Relaxed structures from a DFT study of these cases:
- the reaction C3H9Si* + H2 → C3H10Si + H* at a full inhibitor layer of (dimethylamino)trimethylsilane (bound by SiMe3(NMe2) + H* → SiC3H9* + C2H7N; 2.5 per nm²) on amorphous HfO2 with 6.7 OH per nm²
- the reaction C3H9OSi* + H2 → C3H10OSi + H* at a full inhibitor layer of (dimethylamino)trimethylsilane (bound by SiMe3(NMe2) + H* → SiC3H9* + C2H7N; 2.5 per nm²) on amorphous HfO2 with 6.7 OH per nm²
- H2 adsorbed on a full inhibitor layer of (dimethylamino)trimethylsilane (bound by SiMe3(NMe2) + H* → SiC3H9* + C2H7N; 2.5 per nm²) on amorphous HfO2 with 6.7 OH per nm²

They can include metastable forms and reference structures, such as a clean host or a free molecule. Learned potentials proposed many of the starting structures, and made any amorphous part.

A slab (C9H38Hf28O63Si3), relaxed in r2SCAN+rVV10 with the first 49 atoms held:
141
Lattice="11.0452 0 0 -0.3012 10.8186 0 0 0 32.5" pbc="T T F"
H 3.936 6.808 6
O 4.147 7.473 6.655
H 0.503 1.544 7.021
H 2.618 3.776 7.005
O 1.034 0.885 7.479
O 1.971 3.436 7.627
H 6.892 8.544 7.691
O 1.544 9.102 7.869
O 9.528 8.735 8.066
Hf 3.057 7.979 8.209
H 4.377 10.627 8.22
O 2.018 6.307 8.3
O 4.565 9.685 8.312
O 6.901 8.257 8.61
Hf -0.088 9.996 8.559
O 10.165 4.413 8.75
Hf 2.333 1.742 8.914
O 4.261 1.958 8.916
Hf 1.026 4.792 8.981
H 6.879 6.044 8.958
O 9.872 0.572 9.287
O 6.962 5.309 9.578
O 7.571 2.533 9.751
Hf 8.725 8.243 9.782
O 1.72 0.124 9.932
Hf 5.617 9.168 10.042
O 1.548 3.061 10.13
Hf 8.717 4.309 10.109
O 3.958 7.954 10.117
Hf 5.618 2.347 10.356
O 9.403 6.454 10.389
O 10.53 9.066 10.431
O 5.564 0.263 10.567
Hf 8.797 1.012 10.78
O 7.66 9.826 10.836
O 0.983 5.385 10.872
O 5.046 4.194 10.951
O 6.887 7.56 10.973
O 9.74 2.813 11.216
Hf 6.206 5.764 11.69
O 1.466 8.172 11.661
Hf 0.733 10.249 11.7
Hf -0.152 6.857 11.828
Hf 0.517 3.438 11.92
O 7.726 4.499 11.956
O 4.279 2.079 12.061
O 6.846 1.814 12.203
Hf 3.387 7.977 12.179
O 5.192 9.052 12.168
O 9.965 0.184 12.262
O 0.997 1.493 12.35
O 4.173 6.123 12.346
Hf 5.183 0.306 12.645
O 10.282 5.044 12.592
O 2.785 10.194 12.571
Hf 4.038 3.955 12.808
O 9.401 8.105 12.805
Hf 7.376 8.682 12.758
O 2.068 4.012 13.151
O 6.741 6.883 13.476
O 6.719 10.459 13.486
Hf 7.479 3.152 13.581
O 5.802 4.318 13.6
O 0.44 9.911 13.731
O 0.387 6.876 13.915
Hf 10.778 1.069 13.99
O -0.065 3.16 14.198
O 2.994 8.102 14.244
O 8.85 1.75 14.316
O 4.506 0.002 14.558
Hf 10.233 5.157 14.577
O 3.853 2.789 14.832
O 8.288 4.701 14.843
Hf 10.139 8.611 14.754
Hf 2.251 10.078 14.754
O 6.469 1.875 14.908
O 7.916 8.752 14.883
H 5.73 4.906 14.953
O 1.547 1.235 15.076
Hf 1.862 3.344 15.104
Hf 7.889 0.158 15.159
O 3.2 5.224 15.153
Hf 7.46 6.662 15.396
Hf 1.893 6.822 15.376
O 9.605 10.531 15.385
O 9.495 6.84 15.614
O 0.749 5.035 15.818
Hf 4.837 1.458 15.92
O 5.83 5.346 15.874
O 0.982 8.642 15.867
O 3.383 -0.001 16.686
O 6.675 0.265 16.852
Hf 4.163 4.864 16.927
H 10.411 2.964 17.228
O 2.532 3.443 17.165
O 2.909 6.612 17.215
O 6.908 7.38 17.157
H 0.15 1.373 17.282
H 2.739 0.164 17.38
O 5.11 2.962 17.413
H 6.329 6.87 17.735
C -0.035 2.29 17.848
H 5.983 3.077 17.801
H 2.94 7.137 18.018
H 8.349 8.901 18.006
H 9.218 10.456 18.028
Si 6.779 10.755 18.436
Si 1.543 3.086 18.457
C 8.418 9.875 18.496
H 5.239 8.867 18.596
H 10.4 2.024 18.717
H 0.629 5.356 18.7
O 4.872 5.523 18.674
H 7.858 2.286 18.793
C 5.395 9.773 19.186
H 4.465 10.348 19.182
H 2.307 0.842 19.271
C 7.253 1.565 19.353
C 1.147 4.66 19.363
H 8.705 9.707 19.539
C 2.438 1.884 19.579
H 6.281 2.012 19.569
H 3.509 2.095 19.606
H 2.056 5.148 19.72
H 7.035 7.427 19.874
H 0.511 4.468 20.231
H 7.589 5.784 20.163
H 3.72 7.948 20.202
H 5.611 9.486 20.217
H 7.753 1.41 20.314
Si 5.121 5.865 20.256
C 6.852 6.532 20.471
H 2.057 1.953 20.602
C 3.85 7.099 20.876
H 5.667 3.557 21.028
H 2.874 6.634 21.03
H 3.939 3.888 21.197
C 4.936 4.322 21.297
H 7.047 6.777 21.519
H 4.165 7.508 21.841
H 5.084 4.561 22.354

A slab (C9H40Hf28O63Si3), relaxed in r2SCAN+rVV10 with the first 49 atoms held:
143
Lattice="11.0452 0 0 -0.3012 10.8186 0 0 0 32.5" pbc="T T F"
H 3.936 6.808 6
O 4.147 7.473 6.655
H 0.503 1.544 7.021
H 2.618 3.776 7.005
O 1.034 0.885 7.479
O 1.971 3.436 7.627
H 6.892 8.544 7.691
O 1.544 9.102 7.869
O 9.528 8.735 8.066
Hf 3.057 7.979 8.209
H 4.377 10.627 8.22
O 2.018 6.307 8.3
O 4.565 9.685 8.312
O 6.901 8.257 8.61
Hf -0.088 9.996 8.559
O 10.165 4.413 8.75
Hf 2.333 1.742 8.914
O 4.261 1.958 8.916
Hf 1.026 4.792 8.981
H 6.879 6.044 8.958
O 9.872 0.572 9.287
O 6.962 5.309 9.578
O 7.571 2.533 9.751
Hf 8.725 8.243 9.782
O 1.72 0.124 9.932
Hf 5.617 9.168 10.042
O 1.548 3.061 10.13
Hf 8.717 4.309 10.109
O 3.958 7.954 10.117
Hf 5.618 2.347 10.356
O 9.403 6.454 10.389
O 10.53 9.066 10.431
O 5.564 0.263 10.567
Hf 8.797 1.012 10.78
O 7.66 9.826 10.836
O 0.983 5.385 10.872
O 5.046 4.194 10.951
O 6.887 7.56 10.973
O 9.74 2.813 11.216
Hf 6.206 5.764 11.69
O 1.466 8.172 11.661
Hf 0.733 10.249 11.7
Hf -0.152 6.857 11.828
Hf 0.517 3.438 11.92
O 7.726 4.499 11.956
O 4.279 2.079 12.061
O 6.846 1.814 12.203
Hf 3.387 7.977 12.179
O 5.192 9.052 12.168
O 9.966 0.184 12.262
O 0.997 1.493 12.349
O 4.173 6.123 12.346
Hf 5.182 0.306 12.645
O 10.283 5.044 12.593
O 2.785 10.195 12.571
Hf 4.038 3.955 12.81
O 9.4 8.105 12.804
Hf 7.375 8.683 12.758
O 2.068 4.013 13.151
O 6.74 6.884 13.475
O 6.717 10.459 13.488
Hf 7.48 3.151 13.582
O 5.803 4.318 13.6
O 0.44 9.91 13.732
O 0.386 6.878 13.915
Hf 10.779 1.069 13.99
O -0.063 3.16 14.198
O 2.994 8.103 14.244
O 8.85 1.749 14.315
O 4.504 0.007 14.556
Hf 10.234 5.157 14.577
O 3.854 2.788 14.829
O 8.288 4.7 14.843
Hf 10.137 8.611 14.752
Hf 2.252 10.081 14.754
O 6.471 1.876 14.911
O 7.918 8.752 14.882
H 5.73 4.904 14.953
O 1.548 1.233 15.075
Hf 1.864 3.343 15.104
Hf 7.889 0.158 15.161
O 3.202 5.224 15.151
Hf 7.459 6.661 15.396
Hf 1.896 6.819 15.373
O 9.605 10.531 15.386
O 9.494 6.84 15.614
O 0.751 5.035 15.816
Hf 4.838 1.46 15.921
O 5.83 5.346 15.874
O 0.982 8.641 15.87
O 3.09 10.812 16.685
O 6.673 0.261 16.851
Hf 4.164 4.869 16.929
H 10.407 2.986 17.241
O 2.536 3.445 17.164
O 2.908 6.616 17.213
O 6.904 7.383 17.152
H 0.144 1.391 17.279
H 2.773 0.12 17.41
O 5.113 2.966 17.411
H 6.326 6.876 17.734
H 5.989 3.082 17.793
C -0.036 2.306 17.852
H 2.923 7.143 18.015
H 8.352 8.899 18.002
H 9.21 10.46 18.041
H 1.254 8.929 18.314
Si 6.768 10.742 18.436
Si 1.549 3.089 18.458
C 8.411 9.87 18.499
H 5.225 8.851 18.582
H 10.404 2.034 18.723
H 0.652 5.366 18.715
O 4.878 5.532 18.671
H 7.852 2.268 18.815
H 1.437 8.99 19.037
C 5.38 9.756 19.174
H 4.449 10.331 19.167
H 2.254 0.833 19.278
C 7.234 1.547 19.362
C 1.171 4.664 19.371
H 3.519 2.041 19.55
H 8.693 9.696 19.542
C 2.44 1.871 19.567
H 6.26 1.998 19.563
H 2.086 5.146 19.721
H 7.038 7.445 19.877
H 7.611 5.8 20.111
H 0.541 4.474 20.244
H 3.723 7.925 20.23
H 5.591 9.469 20.206
H 7.716 1.385 20.33
Si 5.144 5.857 20.254
C 6.874 6.532 20.453
H 2.103 1.968 20.603
C 3.875 7.079 20.901
H 5.743 3.562 21.022
H 4.002 3.837 21.147
H 2.907 6.605 21.075
C 4.982 4.302 21.278
H 7.088 6.751 21.503
H 4.206 7.49 21.86
H 5.094 4.535 22.34

A slab (C9H38Hf28O63Si3), relaxed in r2SCAN+rVV10 with the first 49 atoms held:
141
Lattice="11.0452 0 0 -0.3012 10.8186 0 0 0 32.5" pbc="T T F"
H 3.936 6.808 6
O 4.147 7.473 6.655
H 0.503 1.544 7.021
H 2.618 3.776 7.005
O 1.034 0.885 7.479
O 1.971 3.436 7.627
H 6.892 8.544 7.691
O 1.544 9.102 7.869
O 9.528 8.735 8.066
Hf 3.057 7.979 8.209
H 4.377 10.627 8.22
O 2.018 6.307 8.3
O 4.565 9.685 8.312
O 6.901 8.257 8.61
Hf -0.088 9.996 8.559
O 10.165 4.413 8.75
Hf 2.333 1.742 8.914
O 4.261 1.958 8.916
Hf 1.026 4.792 8.981
H 6.879 6.044 8.958
O 9.872 0.572 9.287
O 6.962 5.309 9.578
O 7.571 2.533 9.751
Hf 8.725 8.243 9.782
O 1.72 0.124 9.932
Hf 5.617 9.168 10.042
O 1.548 3.061 10.13
Hf 8.717 4.309 10.109
O 3.958 7.954 10.117
Hf 5.618 2.347 10.356
O 9.403 6.454 10.389
O 10.53 9.066 10.431
O 5.564 0.263 10.567
Hf 8.797 1.012 10.78
O 7.66 9.826 10.836
O 0.983 5.385 10.872
O 5.046 4.194 10.951
O 6.887 7.56 10.973
O 9.74 2.813 11.216
Hf 6.206 5.764 11.69
O 1.466 8.172 11.661
Hf 0.733 10.249 11.7
Hf -0.152 6.857 11.828
Hf 0.517 3.438 11.92
O 7.726 4.499 11.956
O 4.279 2.079 12.061
O 6.846 1.814 12.203
Hf 3.387 7.977 12.179
O 5.192 9.052 12.168
O 9.965 0.184 12.262
O 0.997 1.493 12.35
O 4.173 6.123 12.345
Hf 5.183 0.307 12.646
O 10.282 5.044 12.592
O 2.785 10.195 12.572
Hf 4.038 3.955 12.809
O 9.401 8.105 12.805
Hf 7.376 8.682 12.758
O 2.068 4.013 13.151
O 6.741 6.884 13.476
O 6.719 10.459 13.486
Hf 7.479 3.152 13.581
O 5.803 4.318 13.601
O 0.439 9.911 13.731
O 0.386 6.876 13.915
Hf 10.778 1.07 13.99
O -0.065 3.16 14.197
O 2.994 8.101 14.244
O 8.85 1.75 14.318
O 4.507 -0.001 14.558
Hf 10.233 5.157 14.577
O 3.853 2.788 14.829
O 8.288 4.701 14.843
Hf 10.139 8.611 14.754
Hf 2.251 10.079 14.753
O 6.468 1.874 14.906
O 7.916 8.752 14.884
H 5.731 4.907 14.953
O 1.546 1.234 15.076
Hf 1.862 3.344 15.103
Hf 7.888 0.159 15.16
O 3.2 5.223 15.152
Hf 7.46 6.664 15.397
Hf 1.893 6.821 15.375
O 9.604 10.531 15.385
O 9.494 6.841 15.615
O 0.749 5.034 15.818
Hf 4.836 1.458 15.919
O 5.83 5.348 15.874
O 0.981 8.642 15.867
O 3.381 0 16.685
O 6.673 0.269 16.853
Hf 4.164 4.866 16.927
H 10.422 2.93 17.216
O 2.534 3.443 17.165
O 2.909 6.614 17.214
O 6.905 7.384 17.156
H 0.17 1.346 17.298
H 2.731 0.17 17.372
O 5.111 2.963 17.41
H 6.327 6.874 17.734
H 5.983 3.074 17.802
C -0.023 2.27 17.85
H 2.936 7.137 18.018
H 8.347 8.911 18.01
H 9.215 10.466 18.04
Si 6.774 10.763 18.439
Si 1.545 3.087 18.457
C 8.413 9.884 18.503
H 5.231 8.877 18.595
H 10.408 2.014 18.72
H 0.607 5.35 18.68
O 4.868 5.522 18.676
H 7.853 2.296 18.802
C 5.388 9.783 19.185
H 4.459 10.359 19.179
H 2.37 0.864 19.272
C 7.245 1.573 19.357
C 1.129 4.663 19.351
H 8.695 9.713 19.546
C 2.452 1.907 19.592
H 6.271 2.02 19.569
H 3.514 2.156 19.648
H 2.032 5.163 19.708
H 7.027 7.43 19.847
H 0.491 4.47 20.217
H 7.573 5.797 20.203
H 3.693 7.96 20.163
H 5.602 9.496 20.217
H 7.739 1.414 20.32
Si 5.105 5.885 20.255
C 6.834 6.557 20.473
H 2.042 1.952 20.605
C 3.825 7.123 20.85
H 5.637 3.58 21.046
H 2.852 6.654 21.007
H 3.914 3.929 21.229
C 4.917 4.355 21.314
H 7.014 6.839 21.514
H 4.133 7.549 21.809
H 5.078 4.603 22.367

A slab (C6H30Hf28O62Si2), relaxed in r2SCAN+rVV10 with the first 49 atoms held:
128
Lattice="11.0452 0 0 -0.3012 10.8186 0 0 0 32.5" pbc="T T F"
H 3.936 6.808 6
O 4.147 7.473 6.655
H 0.503 1.544 7.021
H 2.618 3.776 7.005
O 1.034 0.885 7.479
O 1.971 3.436 7.627
H 6.892 8.544 7.691
O 1.544 9.102 7.869
O 9.528 8.735 8.066
Hf 3.057 7.979 8.209
H 4.377 10.627 8.22
O 2.018 6.307 8.3
O 4.565 9.685 8.312
O 6.901 8.257 8.61
Hf -0.088 9.996 8.559
O 10.165 4.413 8.75
Hf 2.333 1.742 8.914
O 4.261 1.958 8.916
Hf 1.026 4.792 8.981
H 6.879 6.044 8.958
O 9.872 0.572 9.287
O 6.962 5.309 9.578
O 7.571 2.533 9.751
Hf 8.725 8.243 9.782
O 1.72 0.124 9.932
Hf 5.617 9.168 10.042
O 1.548 3.061 10.13
Hf 8.717 4.309 10.109
O 3.958 7.954 10.117
Hf 5.618 2.347 10.356
O 9.403 6.454 10.389
O 10.53 9.066 10.431
O 5.564 0.263 10.567
Hf 8.797 1.012 10.78
O 7.66 9.826 10.836
O 0.983 5.385 10.872
O 5.046 4.194 10.951
O 6.887 7.56 10.973
O 9.74 2.813 11.216
Hf 6.206 5.764 11.69
O 1.466 8.172 11.661
Hf 0.733 10.249 11.7
Hf -0.152 6.857 11.828
Hf 0.517 3.438 11.92
O 7.726 4.499 11.956
O 4.279 2.079 12.061
O 6.846 1.814 12.203
Hf 3.387 7.977 12.179
O 5.192 9.052 12.168
O 9.958 0.178 12.264
O 0.986 1.485 12.344
O 4.168 6.118 12.336
Hf 5.179 0.305 12.643
O 10.289 5.044 12.59
O 2.788 10.193 12.565
Hf 4.034 3.972 12.798
O 9.4 8.102 12.811
Hf 7.374 8.677 12.764
O 2.073 3.948 13.146
O 6.739 6.88 13.47
O 6.709 10.453 13.505
Hf 7.493 3.14 13.583
O 5.808 4.3 13.576
O 0.441 9.912 13.732
O 0.4 6.879 13.91
Hf 10.774 1.063 13.988
O -0.075 3.156 14.202
O 3.003 8.117 14.247
O 8.849 1.733 14.31
O 4.483 0.058 14.552
Hf 10.244 5.16 14.574
O 8.301 4.697 14.827
Hf 10.144 8.61 14.758
Hf 2.251 10.088 14.753
O 6.493 1.879 14.947
H 5.767 4.907 14.855
O 7.912 8.742 14.897
O 3.889 2.858 14.97
O 3.188 5.246 15.039
O 1.554 1.239 15.067
Hf 1.85 3.334 15.113
Hf 7.884 0.15 15.176
Hf 7.478 6.647 15.403
Hf 1.904 6.829 15.378
O 9.603 10.526 15.39
O 9.515 6.837 15.612
O 0.76 5.041 15.81
O 5.843 5.339 15.793
O 0.989 8.648 15.867
Hf 4.87 1.439 15.972
O 3.083 10.804 16.693
O 6.604 0.184 16.843
Hf 4.178 4.781 16.77
H 10.431 2.863 17.244
O 2.483 3.488 17.167
O 2.99 6.545 17.177
O 6.986 7.242 17.209
H 2.75 0.094 17.407
H 0.243 1.328 17.453
O 5.098 2.945 17.465
H 6.351 6.751 17.751
C -0.002 2.277 17.939
H 4.958 8.638 17.944
H 8.406 8.899 17.91
H 3.127 7.058 17.975
H 5.847 3.053 18.056
H 9.015 10.548 18.229
H 4.954 5.523 18.361
Si 6.542 10.45 18.408
Si 1.518 3.217 18.494
C 8.28 9.793 18.523
H 0.505 5.468 18.57
H 10.415 2.056 18.807
C 5.202 9.224 18.83
H 4.299 9.735 19.174
H 2.868 1.265 19.284
H 7.4 1.9 19.292
C 1.025 4.827 19.285
C 6.709 1.097 19.569
H 5.696 1.504 19.615
H 5.528 8.533 19.612
H 8.5 9.51 19.556
C 2.502 2.201 19.713
H 1.898 5.368 19.658
H 3.375 2.763 20.053
H 0.358 4.65 20.134
H 6.974 0.787 20.584
H 1.903 1.95 20.592

A slab (C9H40Hf28O63Si3), relaxed in r2SCAN+rVV10 with the first 49 atoms held:
143
Lattice="11.0452 0 0 -0.3012 10.8186 0 0 0 32.5" pbc="T T F"
H 3.936 6.808 6
O 4.147 7.473 6.655
H 0.503 1.544 7.021
H 2.618 3.776 7.005
O 1.034 0.885 7.479
O 1.971 3.436 7.627
H 6.892 8.544 7.691
O 1.544 9.102 7.869
O 9.528 8.735 8.066
Hf 3.057 7.979 8.209
H 4.377 10.627 8.22
O 2.018 6.307 8.3
O 4.565 9.685 8.312
O 6.901 8.257 8.61
Hf -0.088 9.996 8.559
O 10.165 4.413 8.75
Hf 2.333 1.742 8.914
O 4.261 1.958 8.916
Hf 1.026 4.792 8.981
H 6.879 6.044 8.958
O 9.872 0.572 9.287
O 6.962 5.309 9.578
O 7.571 2.533 9.751
Hf 8.725 8.243 9.782
O 1.72 0.124 9.932
Hf 5.617 9.168 10.042
O 1.548 3.061 10.13
Hf 8.717 4.309 10.109
O 3.958 7.954 10.117
Hf 5.618 2.347 10.356
O 9.403 6.454 10.389
O 10.53 9.066 10.431
O 5.564 0.263 10.567
Hf 8.797 1.012 10.78
O 7.66 9.826 10.836
O 0.983 5.385 10.872
O 5.046 4.194 10.951
O 6.887 7.56 10.973
O 9.74 2.813 11.216
Hf 6.206 5.764 11.69
O 1.466 8.172 11.661
Hf 0.733 10.249 11.7
Hf -0.152 6.857 11.828
Hf 0.517 3.438 11.92
O 7.726 4.499 11.956
O 4.279 2.079 12.061
O 6.846 1.814 12.203
Hf 3.387 7.977 12.179
O 5.192 9.052 12.168
O 9.966 0.184 12.262
O 4.172 6.123 12.345
O 0.998 1.493 12.35
Hf 5.182 0.307 12.645
O 10.282 5.044 12.593
O 2.784 10.195 12.572
Hf 4.038 3.955 12.811
O 9.4 8.105 12.804
Hf 7.375 8.683 12.758
O 2.068 4.014 13.151
O 6.74 6.884 13.476
O 6.718 10.459 13.487
Hf 7.48 3.151 13.582
O 5.803 4.318 13.601
O 0.44 9.91 13.732
O 0.386 6.878 13.915
Hf 10.779 1.069 13.991
O -0.064 3.16 14.198
O 2.994 8.103 14.244
O 8.85 1.749 14.316
O 4.504 0.006 14.556
Hf 10.234 5.156 14.577
O 3.853 2.787 14.828
O 8.289 4.7 14.842
Hf 10.137 8.61 14.753
Hf 2.252 10.081 14.754
O 6.47 1.876 14.91
O 7.917 8.752 14.883
H 5.731 4.905 14.955
O 1.548 1.233 15.076
Hf 1.864 3.343 15.104
Hf 7.888 0.158 15.161
O 3.203 5.224 15.151
Hf 7.459 6.662 15.396
Hf 1.896 6.818 15.372
O 9.605 10.531 15.386
O 9.494 6.839 15.614
O 0.751 5.035 15.816
Hf 4.838 1.458 15.921
O 5.83 5.346 15.876
O 0.981 8.641 15.87
O 3.089 10.812 16.684
O 6.67 0.262 16.851
Hf 4.164 4.869 16.931
H 10.407 2.983 17.233
O 2.534 3.447 17.164
O 2.909 6.617 17.213
O 6.907 7.383 17.154
H 0.146 1.39 17.281
H 2.769 0.122 17.406
O 5.11 2.965 17.412
H 6.331 6.875 17.737
C -0.037 2.306 17.849
H 5.982 3.077 17.805
H 2.922 7.144 18.015
H 8.351 8.902 17.999
H 9.205 10.465 18.045
H 1.238 8.94 18.319
Si 6.762 10.741 18.436
Si 1.544 3.094 18.457
C 8.407 9.872 18.5
H 5.218 8.849 18.575
H 10.4 2.037 18.719
H 0.645 5.371 18.705
O 4.876 5.528 18.676
H 7.839 2.268 18.823
H 1.421 8.999 19.042
C 5.373 9.752 19.169
H 4.444 10.328 19.165
H 2.274 0.844 19.273
C 7.223 1.543 19.367
C 1.164 4.671 19.365
H 8.687 9.695 19.543
C 2.434 1.883 19.574
H 6.248 1.991 19.568
H 3.51 2.072 19.579
H 2.079 5.155 19.713
H 7.03 7.453 19.881
H 7.605 5.811 20.126
H 0.533 4.485 20.238
H 3.7 7.92 20.217
H 5.584 9.461 20.201
H 7.706 1.379 20.334
Si 5.137 5.862 20.258
C 6.865 6.543 20.46
H 2.075 1.966 20.603
C 3.864 7.083 20.898
H 5.737 3.569 21.028
H 2.9 6.604 21.085
H 3.997 3.849 21.173
C 4.98 4.311 21.289
H 7.071 6.767 21.51
H 4.198 7.509 21.848
H 5.106 4.549 22.349

A slab (C9H40Hf28O63Si3), relaxed in r2SCAN+rVV10 with the first 49 atoms held:
143
Lattice="11.0452 0 0 -0.3012 10.8186 0 0 0 32.5" pbc="T T F"
H 3.936 6.808 6
O 4.147 7.473 6.655
H 0.503 1.544 7.021
H 2.618 3.776 7.005
O 1.034 0.885 7.479
O 1.971 3.436 7.627
H 6.892 8.544 7.691
O 1.544 9.102 7.869
O 9.528 8.735 8.066
Hf 3.057 7.979 8.209
H 4.377 10.627 8.22
O 2.018 6.307 8.3
O 4.565 9.685 8.312
O 6.901 8.257 8.61
Hf -0.088 9.996 8.559
O 10.165 4.413 8.75
Hf 2.333 1.742 8.914
O 4.261 1.958 8.916
Hf 1.026 4.792 8.981
H 6.879 6.044 8.958
O 9.872 0.572 9.287
O 6.962 5.309 9.578
O 7.571 2.533 9.751
Hf 8.725 8.243 9.782
O 1.72 0.124 9.932
Hf 5.617 9.168 10.042
O 1.548 3.061 10.13
Hf 8.717 4.309 10.109
O 3.958 7.954 10.117
Hf 5.618 2.347 10.356
O 9.403 6.454 10.389
O 10.53 9.066 10.431
O 5.564 0.263 10.567
Hf 8.797 1.012 10.78
O 7.66 9.826 10.836
O 0.983 5.385 10.872
O 5.046 4.194 10.951
O 6.887 7.56 10.973
O 9.74 2.813 11.216
Hf 6.206 5.764 11.69
O 1.466 8.172 11.661
Hf 0.733 10.249 11.7
Hf -0.152 6.857 11.828
Hf 0.517 3.438 11.92
O 7.726 4.499 11.956
O 4.279 2.079 12.061
O 6.846 1.814 12.203
Hf 3.387 7.977 12.179
O 5.192 9.052 12.168
O 9.964 0.184 12.263
O 0.997 1.493 12.349
O 4.173 6.123 12.346
Hf 5.184 0.307 12.646
O 10.283 5.045 12.592
O 2.784 10.195 12.572
Hf 4.038 3.954 12.809
O 9.401 8.105 12.804
Hf 7.377 8.684 12.758
O 2.068 4.014 13.15
O 6.741 6.885 13.476
O 6.719 10.459 13.488
Hf 7.48 3.151 13.581
O 5.803 4.319 13.599
O 0.439 9.911 13.731
O 0.385 6.878 13.916
Hf 10.778 1.069 13.99
O -0.064 3.16 14.196
O 2.994 8.102 14.245
O 8.85 1.75 14.32
O 4.506 0.005 14.558
Hf 10.233 5.158 14.576
O 3.854 2.789 14.827
O 8.289 4.699 14.836
Hf 10.139 8.612 14.755
Hf 2.251 10.081 14.753
O 6.47 1.876 14.91
H 5.73 4.906 14.949
O 7.918 8.753 14.883
O 1.548 1.234 15.073
Hf 1.863 3.345 15.102
Hf 7.888 0.158 15.164
O 3.199 5.224 15.153
Hf 7.456 6.665 15.396
Hf 1.892 6.823 15.376
O 9.605 10.532 15.387
O 9.492 6.84 15.616
O 0.748 5.034 15.818
Hf 4.837 1.462 15.922
O 5.83 5.346 15.871
O 0.981 8.643 15.867
O 3.382 0.003 16.686
O 6.67 0.267 16.854
Hf 4.165 4.868 16.927
O 6.874 7.407 17.137
H 10.439 2.908 17.169
O 2.539 3.439 17.164
O 2.906 6.612 17.217
H 0.176 1.321 17.296
H 2.739 0.165 17.381
O 5.12 2.97 17.409
H 8.371 4.431 17.584
H 6.299 6.891 17.714
C -0.021 2.257 17.826
H 5.999 3.093 17.783
H 2.939 7.141 18.017
H 8.346 8.901 18
H 8.192 4.939 18.101
H 9.192 10.466 18.064
Si 1.541 3.075 18.447
Si 6.746 10.729 18.441
H 5.2 8.836 18.54
C 8.394 9.866 18.509
H 10.392 2.023 18.689
H 0.582 5.327 18.67
O 4.886 5.537 18.666
H 7.838 2.239 18.898
C 5.353 9.729 19.149
H 4.425 10.307 19.149
H 2.305 0.841 19.286
C 1.115 4.648 19.34
C 7.19 1.514 19.401
C 2.439 1.885 19.582
H 6.214 1.975 19.568
H 3.511 2.094 19.601
H 8.668 9.683 19.552
H 2.014 5.159 19.689
H 7.04 7.409 19.807
H 0.483 4.452 20.21
H 3.64 7.935 20.157
H 5.559 9.422 20.177
H 7.571 5.818 20.344
Si 5.101 5.891 20.25
H 7.627 1.324 20.385
C 6.815 6.594 20.498
H 2.064 1.967 20.605
C 3.794 7.102 20.844
H 5.68 3.597 21.03
H 2.832 6.611 21.007
H 3.944 3.894 21.181
C 4.932 4.348 21.292
H 6.939 6.97 21.517
H 4.095 7.537 21.802
H 5.064 4.589 22.351
